Relaxed crystal structures

Pd5InSi (P4/mmm), relaxed in r2SCAN:
{"group": "P4/mmm", "cell": {"a": 3.974, "c": 6.938}, "sites": [["Pd", "1a", 0, 0, 0], ["Pd", "4i", 0, 0.5, 0.2965], ["In", "1c", 0.5, 0.5, 0], ["Si", "1b", 0, 0, 0.5]]}

PrPd2Si (Pnma), relaxed in r2SCAN:
{"group": "Pnma", "cell": {"a": 7.606, "b": 6.905, "c": 5.72}, "sites": [["Pr", "4c", 0.0312, 0.25, 0.1461], ["Pd", "8d", 0.1728, 0.0527, 0.5925], ["Si", "4c", 0.3736, 0.25, 0.8506]]}

SrPd4Si (Pnma), relaxed in r2SCAN:
{"group": "Pnma", "cell": {"a": 6.436, "b": 5.587, "c": 12.315}, "sites": [["Sr", "4c", 0.1961, 0.25, 0.1597], ["Pd", "4c", 0.0894, 0.25, 0.7395], ["Pd", "4c", 0.4461, 0.25, 0.5525], ["Pd", "8d", 0.1899, -0.0005, 0.402], ["Si", "4c", 0.0906, 0.25, 0.5492]]}

SrPd4Si (P6/mmm), relaxed in r2SCAN:
{"group": "P6/mmm", "cell": {"a": 5.642, "c": 7.959}, "sites": [["Sr", "1a", 0, 0, 0], ["Sr", "1b", 0, 0, 0.5], ["Pd", "2c", "1/3", "2/3", 0], ["Pd", "6i", 0.5, 0, 0.2807], ["Si", "2d", "1/3", "2/3", 0.5]]}

BaPd5Si2 (Immm), relaxed in r2SCAN:
{"group": "Immm", "cell": {"a": 3.962, "b": 7.029, "c": 10.369}, "sites": [["Ba", "2a", 0, 0, 0], ["Pd", "2d", 0.5, 0, 0.5], ["Pd", "8l", 0, 0.1932, 0.3372], ["Si", "4j", 0.5, 0, 0.2708]]}

Pd4InSi (Pnma), relaxed in r2SCAN:
{"group": "Pnma", "cell": {"a": 6.852, "b": 3.461, "c": 15.864}, "sites": [["Pd", "4c", 0.002, 0.25, 0.065], ["Pd", "4c", 0.0614, 0.25, 0.7969], ["Pd", "4c", 0.1261, 0.25, 0.355], ["Pd", "4c", 0.1351, 0.25, 0.5448], ["In", "4c", 0.2536, 0.25, 0.1907], ["Si", "4c", 0.2483, 0.25, 0.9448]]}

Pd4InSi (Pmc21), relaxed in r2SCAN:
{"group": "Pmc2_1", "cell": {"a": 4.02, "b": 7.933, "c": 5.856}, "sites": [["In", "2a", 0, 0.8734, 0.292], ["Pd", "2a", 0, 0.7853, 0.8526], ["Pd", "2a", 0, 0.4376, 0.986], ["Si", "2b", 0.5, 0.6382, 0.7332], ["Pd", "2b", 0.5, 0.6578, 0.1514], ["Pd", "2b", 0.5, 0.0675, 0.0877]]}

Pd4InSi (Pnma), relaxed in PBEsol:
{"group": "Pnma", "cell": {"a": 6.847, "b": 3.387, "c": 15.882}, "sites": [["Pd", "4c", 0.004, 0.25, 0.0653], ["Pd", "4c", 0.0587, 0.25, 0.7965], ["Pd", "4c", 0.1283, 0.25, 0.3534], ["Pd", "4c", 0.1333, 0.25, 0.5458], ["In", "4c", 0.2562, 0.25, 0.1898], ["Si", "4c", 0.2487, 0.25, 0.9452]]}
